Relaxed structures from a DFT study of Ta(CH3)3 adsorbed on Si-terminated TaSi2(10-12)

They can include metastable forms and reference structures, such as a clean host or a free molecule. Learned potentials proposed many of the starting structures, and made any amorphous part.

A slab (C3H9Si60Ta28), relaxed in rev-vdW-DF2 with the first 45 atoms held:
100
Lattice="14.3049 0 0 -4.6427 10.6756 0 0 0 25" pbc="T T F"
Si 10.787 1.638 6
Si 6.519 2.264 6.038
Si -0.298 5.197 6
Si 9.74 5.822 6.038
Si 2.923 8.755 6
Si -1.344 9.381 6.038
Si 13.721 0.529 6.488
Si 2.636 4.087 6.488
Si 5.857 7.646 6.488
Ta 8.317 0.564 6.88
Si 4.068 1.101 6.86
Ta 11.538 4.123 6.88
Si 7.289 4.66 6.86
Ta 0.454 7.681 6.88
Si 10.509 8.218 6.86
Ta 0.257 3.004 7.31
Ta 3.478 6.563 7.31
Ta 6.698 10.121 7.31
Ta 1.67 0.107 7.74
Ta 4.891 3.665 7.74
Ta 8.112 7.224 7.74
Si 9.069 3.049 7.759
Si -2.015 6.607 7.759
Si 1.205 10.166 7.759
Si 12.182 1.921 8.132
Si 1.098 5.48 8.132
Si 4.319 9.038 8.132
Si 6.761 2.045 8.581
Si 2.493 2.671 8.62
Si 9.981 5.604 8.581
Si 5.714 6.229 8.62
Si -1.103 9.162 8.581
Si 8.935 9.788 8.62
Si 9.695 0.936 9.069
Si -1.389 4.494 9.069
Si 1.831 8.053 9.069
Si 0.042 1.508 9.442
Si 3.263 5.067 9.442
Si 6.483 8.625 9.442
Ta 4.291 0.971 9.461
Ta 7.512 4.53 9.461
Ta 10.733 8.088 9.461
Ta 10.536 3.411 9.891
Ta -0.548 6.97 9.891
Ta 2.672 10.528 9.891
Ta 11.944 0.5 10.318
Si 5.025 3.437 10.297
Ta 0.856 4.082 10.31
Si 8.27 7.022 10.308
Si -2.822 10.557 10.3
Ta 4.096 7.683 10.425
Si 8.165 2.312 10.738
Si 11.4 5.887 10.733
Si 0.29 9.447 10.686
Si 5.999 6.014 11.127
Si 2.705 2.457 11.231
Si 12.779 3.079 11.16
Si 1.714 6.667 11.208
Si 9.163 9.581 11.235
Si 4.934 10.252 11.176
Si 5.682 1.362 11.726
Si 8.927 4.92 11.656
Si -2.22 8.494 11.694
Ta 0.299 1.392 12.002
Ta 3.497 4.951 12.036
Ta 6.778 8.533 11.996
Si 10.362 1.9 12.064
Si 2.418 9.06 12.121
Si -0.68 5.489 12.226
Ta 3.326 0.236 12.367
Ta 6.496 3.822 12.37
Ta 9.754 7.359 12.392
Ta 0.029 8.04 12.849
Si 1.131 3.832 12.942
Ta 11.151 4.444 12.947
Si 12.189 0.309 13.032
Ta 7.985 0.917 12.969
Si 4.131 2.654 13.232
Si 4.878 6.875 13.174
Si -3.742 9.797 13.238
Si 7.363 6.246 13.27
Si 4.543 9.209 13.334
Si 12.982 2.66 13.549
Si 8.644 3.436 13.588
Si 1.616 6.18 13.597
Si -2.236 6.94 13.599
Si 0.949 10.422 13.596
Ta 10.552 2.049 14.635
H 7.631 0.808 15.135
H 11.102 5.094 15.062
C 8.731 0.94 15.374
C 10.986 4.065 15.517
H 9.009 0.019 15.908
H 8.664 1.777 16.113
H 11.884 3.961 16.144
H 10.093 4.211 16.151
H 11.486 0.079 16.375
C 11.494 1.182 16.44
H 12.539 1.49 16.602
H 10.922 1.457 17.346

A slab (C3H9Si60Ta28), relaxed in rev-vdW-DF2 with the first 45 atoms held:
100
Lattice="14.3049 0 0 -4.6427 10.6756 0 0 0 25" pbc="T T F"
Si 10.787 1.638 6
Si 6.519 2.264 6.038
Si -0.298 5.197 6
Si 9.74 5.822 6.038
Si 2.923 8.755 6
Si -1.344 9.381 6.038
Si 13.721 0.529 6.488
Si 2.636 4.087 6.488
Si 5.857 7.646 6.488
Ta 8.317 0.564 6.88
Si 4.068 1.101 6.86
Ta 11.538 4.123 6.88
Si 7.289 4.66 6.86
Ta 0.454 7.681 6.88
Si 10.509 8.218 6.86
Ta 0.257 3.004 7.31
Ta 3.478 6.563 7.31
Ta 6.698 10.121 7.31
Ta 1.67 0.107 7.74
Ta 4.891 3.665 7.74
Ta 8.112 7.224 7.74
Si 9.069 3.049 7.759
Si -2.015 6.607 7.759
Si 1.205 10.166 7.759
Si 12.182 1.921 8.132
Si 1.098 5.48 8.132
Si 4.319 9.038 8.132
Si 6.761 2.045 8.581
Si 2.493 2.671 8.62
Si 9.981 5.604 8.581
Si 5.714 6.229 8.62
Si -1.103 9.162 8.581
Si 8.935 9.788 8.62
Si 9.695 0.936 9.069
Si -1.389 4.494 9.069
Si 1.831 8.053 9.069
Si 0.042 1.508 9.442
Si 3.263 5.067 9.442
Si 6.483 8.625 9.442
Ta 4.291 0.971 9.461
Ta 7.512 4.53 9.461
Ta 10.733 8.088 9.461
Ta 10.536 3.411 9.891
Ta -0.548 6.97 9.891
Ta 2.672 10.528 9.891
Ta 11.944 0.506 10.324
Si 5.033 3.436 10.293
Ta 0.859 4.078 10.309
Si 8.265 7.019 10.305
Ta 4.082 7.647 10.325
Si -2.818 10.561 10.301
Si 8.163 2.312 10.743
Si 11.401 5.886 10.73
Si 0.316 9.448 10.693
Si 2.706 2.457 11.244
Si 12.78 3.083 11.169
Si 5.946 6.033 11.197
Si 1.701 6.648 11.178
Si 9.153 9.581 11.239
Si 4.912 10.225 11.199
Si 5.69 1.361 11.724
Si 8.911 4.944 11.67
Si -2.208 8.492 11.691
Ta 0.298 1.396 12.002
Ta 3.508 4.962 12.025
Ta 6.755 8.543 12.013
Si 10.357 1.911 12.068
Si -0.68 5.491 12.224
Si 2.543 9.04 12.191
Ta 3.339 0.235 12.368
Ta 6.495 3.828 12.369
Ta 9.762 7.366 12.386
Ta 0.052 8.037 12.842
Si 1.138 3.844 12.941
Ta 11.154 4.451 12.939
Si 12.181 0.349 13.04
Ta 7.987 0.919 12.987
Si 4.462 7.231 12.982
Si 4.156 2.658 13.231
Si 7.336 6.258 13.23
Si -3.732 9.802 13.227
Si 13.005 2.692 13.57
Si 8.651 3.455 13.576
Si 1.665 6.21 13.583
Si -2.22 6.946 13.598
Si 4.8 9.525 13.551
Si 0.977 10.407 13.587
Ta 10.526 2.066 14.665
H 11.118 5.101 15.05
H 7.565 1.002 15.131
C 8.628 1.176 15.492
C 10.984 4.079 15.515
H 8.85 0.287 16.1
H 11.879 3.97 16.146
H 10.088 4.244 16.143
H 8.467 2.055 16.157
H 11.37 0.096 16.416
C 11.42 1.199 16.483
H 12.478 1.465 16.64
H 10.859 1.491 17.39

A slab (C3H9Si60Ta28), relaxed in rev-vdW-DF2 with the first 45 atoms held:
100
Lattice="14.3049 0 0 -4.6427 10.6756 0 0 0 25" pbc="T T F"
Si 10.787 1.638 6
Si 6.519 2.264 6.038
Si -0.298 5.197 6
Si 9.74 5.822 6.038
Si 2.923 8.755 6
Si -1.344 9.381 6.038
Si 13.721 0.529 6.488
Si 2.636 4.087 6.488
Si 5.857 7.646 6.488
Ta 8.317 0.564 6.88
Si 4.068 1.101 6.86
Ta 11.538 4.123 6.88
Si 7.289 4.66 6.86
Ta 0.454 7.681 6.88
Si 10.509 8.218 6.86
Ta 0.257 3.004 7.31
Ta 3.478 6.563 7.31
Ta 6.698 10.121 7.31
Ta 1.67 0.107 7.74
Ta 4.891 3.665 7.74
Ta 8.112 7.224 7.74
Si 9.069 3.049 7.759
Si -2.015 6.607 7.759
Si 1.205 10.166 7.759
Si 12.182 1.921 8.132
Si 1.098 5.48 8.132
Si 4.319 9.038 8.132
Si 6.761 2.045 8.581
Si 2.493 2.671 8.62
Si 9.981 5.604 8.581
Si 5.714 6.229 8.62
Si -1.103 9.162 8.581
Si 8.935 9.788 8.62
Si 9.695 0.936 9.069
Si -1.389 4.494 9.069
Si 1.831 8.053 9.069
Si 0.042 1.508 9.442
Si 3.263 5.067 9.442
Si 6.483 8.625 9.442
Ta 4.291 0.971 9.461
Ta 7.512 4.53 9.461
Ta 10.733 8.088 9.461
Ta 10.536 3.411 9.891
Ta -0.548 6.97 9.891
Ta 2.672 10.528 9.891
Si 5.042 3.44 10.3
Ta 0.86 4.058 10.318
Si 8.246 6.996 10.297
Ta 4.077 7.641 10.31
Si -2.814 10.58 10.308
Ta 11.959 0.566 10.425
Si 8.154 2.33 10.686
Si 11.385 5.87 10.738
Si 0.316 9.446 10.732
Si 9.22 9.573 11.127
Si 2.722 2.464 11.235
Si 12.797 3.135 11.175
Si 5.925 6.016 11.231
Si 1.695 6.637 11.16
Si 4.935 10.226 11.207
Si 5.644 1.377 11.694
Si 8.903 4.921 11.726
Si -2.158 8.479 11.657
Ta 0.338 1.416 11.996
Ta 3.52 4.951 12.002
Ta 6.718 8.51 12.036
Si 10.281 1.943 12.121
Si -0.722 5.459 12.065
Si 2.541 9.047 12.226
Ta 3.313 0.242 12.392
Ta 6.547 3.795 12.367
Ta 9.717 7.381 12.37
Ta 7.892 0.923 12.849
Si 4.351 7.39 12.942
Ta 0.066 8.003 12.947
Si 1.106 3.868 13.033
Ta 11.206 4.474 12.97
Si 4.121 2.68 13.238
Si 7.353 6.213 13.232
Si 8.099 10.432 13.175
Si 12.407 2.09 13.333
Si -3.721 9.805 13.27
Si 1.899 6.22 13.549
Si 8.812 3.305 13.597
Si -2.441 6.993 13.587
Si 4.836 9.738 13.597
Si 0.985 10.498 13.598
Ta -0.531 5.61 14.637
H 10.857 4.357 15.132
H 0 8.66 15.059
C 11.956 4.495 15.374
C -0.103 7.63 15.514
H 12.239 3.573 15.903
H 11.881 5.327 16.117
H 0.796 7.536 16.141
H -0.997 7.769 16.149
H 0.434 3.654 16.375
C 0.416 4.757 16.445
H 1.453 5.088 16.614
H -0.167 5.014 17.349

A slab (C3H9Si60Ta28), relaxed in rev-vdW-DF2 with the first 45 atoms held:
100
Lattice="14.3049 0 0 -4.6427 10.6756 0 0 0 25" pbc="T T F"
Si 10.787 1.638 6
Si 6.519 2.264 6.038
Si -0.298 5.197 6
Si 9.74 5.822 6.038
Si 2.923 8.755 6
Si -1.344 9.381 6.038
Si 13.721 0.529 6.488
Si 2.636 4.087 6.488
Si 5.857 7.646 6.488
Ta 8.317 0.564 6.88
Si 4.068 1.101 6.86
Ta 11.538 4.123 6.88
Si 7.289 4.66 6.86
Ta 0.454 7.681 6.88
Si 10.509 8.218 6.86
Ta 0.257 3.004 7.31
Ta 3.478 6.563 7.31
Ta 6.698 10.121 7.31
Ta 1.67 0.107 7.74
Ta 4.891 3.665 7.74
Ta 8.112 7.224 7.74
Si 9.069 3.049 7.759
Si -2.015 6.607 7.759
Si 1.205 10.166 7.759
Si 12.182 1.921 8.132
Si 1.098 5.48 8.132
Si 4.319 9.038 8.132
Si 6.761 2.045 8.581
Si 2.493 2.671 8.62
Si 9.981 5.604 8.581
Si 5.714 6.229 8.62
Si -1.103 9.162 8.581
Si 8.935 9.788 8.62
Si 9.695 0.936 9.069
Si -1.389 4.494 9.069
Si 1.831 8.053 9.069
Si 0.042 1.508 9.442
Si 3.263 5.067 9.442
Si 6.483 8.625 9.442
Ta 4.291 0.971 9.461
Ta 7.512 4.53 9.461
Ta 10.733 8.088 9.461
Ta 10.536 3.411 9.891
Ta -0.548 6.97 9.891
Ta 2.672 10.528 9.891
Ta 11.946 0.529 10.324
Si 5.045 3.444 10.301
Ta 0.859 4.064 10.323
Si 8.254 6.995 10.293
Ta 4.079 7.636 10.308
Si -2.819 10.578 10.305
Si 8.179 2.331 10.693
Si 11.383 5.871 10.743
Si 0.318 9.445 10.73
Si 2.712 2.463 11.239
Si 12.776 3.107 11.199
Si 5.927 6.016 11.244
Si 1.696 6.641 11.169
Si 9.166 9.592 11.2
Si 4.921 10.206 11.178
Si 5.656 1.375 11.691
Si 8.911 4.919 11.724
Si -2.172 8.502 11.669
Ta 0.313 1.425 12.014
Ta 3.519 4.954 12.002
Ta 6.729 8.521 12.025
Si -0.727 5.47 12.067
Si 10.407 1.923 12.192
Si 2.54 9.049 12.224
Ta 3.321 0.248 12.386
Ta 6.56 3.793 12.368
Ta 9.716 7.386 12.369
Ta 7.915 0.92 12.843
Si 4.357 7.403 12.941
Ta 0.07 8.009 12.939
Si 12.318 0.12 12.98
Si 1.096 3.906 13.038
Ta 11.209 4.478 12.988
Si 4.132 2.684 13.227
Si 7.378 6.216 13.231
Si -3.743 9.815 13.229
Si 12.669 2.411 13.553
Si 8.841 3.29 13.587
Si 1.921 6.248 13.57
Si -2.433 7.016 13.576
Si 4.886 9.77 13.583
Si 1.001 10.505 13.598
Ta -0.558 5.622 14.664
H 10.783 4.566 15.134
H 0.045 8.655 15.056
C 11.847 4.735 15.491
C -0.095 7.632 15.518
H 12.067 3.847 16.101
H 0.8 7.515 16.149
H -0.989 7.798 16.149
H 11.693 5.617 16.155
H 0.264 3.638 16.415
C 0.329 4.74 16.48
H 1.39 4.991 16.638
H -0.229 5.041 17.386

A slab (C3H9Si60Ta28), relaxed in rev-vdW-DF2 with the first 45 atoms held:
100
Lattice="14.3049 0 0 -4.6427 10.6756 0 0 0 25" pbc="T T F"
Si 10.787 1.638 6
Si 6.519 2.264 6.038
Si -0.298 5.197 6
Si 9.74 5.822 6.038
Si 2.923 8.755 6
Si -1.344 9.381 6.038
Si 13.721 0.529 6.488
Si 2.636 4.087 6.488
Si 5.857 7.646 6.488
Ta 8.317 0.564 6.88
Si 4.068 1.101 6.86
Ta 11.538 4.123 6.88
Si 7.289 4.66 6.86
Ta 0.454 7.681 6.88
Si 10.509 8.218 6.86
Ta 0.257 3.004 7.31
Ta 3.478 6.563 7.31
Ta 6.698 10.121 7.31
Ta 1.67 0.107 7.74
Ta 4.891 3.665 7.74
Ta 8.112 7.224 7.74
Si 9.069 3.049 7.759
Si -2.015 6.607 7.759
Si 1.205 10.166 7.759
Si 12.182 1.921 8.132
Si 1.098 5.48 8.132
Si 4.319 9.038 8.132
Si 6.761 2.045 8.581
Si 2.493 2.671 8.62
Si 9.981 5.604 8.581
Si 5.714 6.229 8.62
Si -1.103 9.162 8.581
Si 8.935 9.788 8.62
Si 9.695 0.936 9.069
Si -1.389 4.494 9.069
Si 1.831 8.053 9.069
Si 0.042 1.508 9.442
Si 3.263 5.067 9.442
Si 6.483 8.625 9.442
Ta 4.291 0.971 9.461
Ta 7.512 4.53 9.461
Ta 10.733 8.088 9.461
Ta 10.536 3.411 9.891
Ta -0.548 6.97 9.891
Ta 2.672 10.528 9.891
Ta 11.949 0.517 10.297
Si 5.049 3.453 10.302
Ta 0.864 4.074 10.291
Si 8.259 6.998 10.308
Ta 4.082 7.633 10.303
Si -2.796 10.57 10.333
Si 8.174 2.329 10.691
Si 11.41 5.871 10.689
Si 0.304 9.44 10.742
Si 2.711 2.467 11.244
Si 12.763 3.092 11.163
Si 1.697 6.637 11.151
Si 9.115 9.556 11.233
Si 4.91 10.193 11.167
Si 5.932 6.032 11.266
Si 5.665 1.385 11.658
Si 8.873 4.924 11.707
Si -2.133 8.419 11.714
Ta 0.27 1.462 11.973
Ta 3.532 4.956 12.01
Ta 6.734 8.531 12.023
Si 10.37 1.922 12.195
Si -0.684 5.49 12.191
Si 2.532 9.041 12.245
Ta 6.55 3.802 12.375
Ta 9.799 7.335 12.358
Ta 3.293 0.234 12.47
Ta 7.914 0.917 12.836
Ta 11.127 4.447 12.821
Si 12.162 0.289 12.926
Si 1.117 3.759 12.943
Si 4.353 7.391 12.94
Ta 0.117 8.002 12.94
Si 4.164 2.682 13.231
Si 7.403 6.246 13.245
Si -3.873 10.019 13.249
Si 1.695 6.035 13.512
Si 12.733 2.615 13.574
Si 8.862 3.32 13.627
Si 4.896 9.76 13.576
Si 0.989 10.612 13.599
Si -2.34 6.683 13.754
Ta -1.95 9.056 14.606
H 8.902 9.096 14.91
H 0.926 7.825 14.984
C 9.882 9.562 15.093
C 0.061 8.44 15.357
H 10.41 8.786 15.705
H -4.543 10.46 15.713
H 0.534 9.286 15.875
H -0.396 7.762 16.109
H 2.026 0.292 16.505
C -1.86 10.165 16.499
H -0.888 10.632 16.712
H -2.097 9.492 17.347
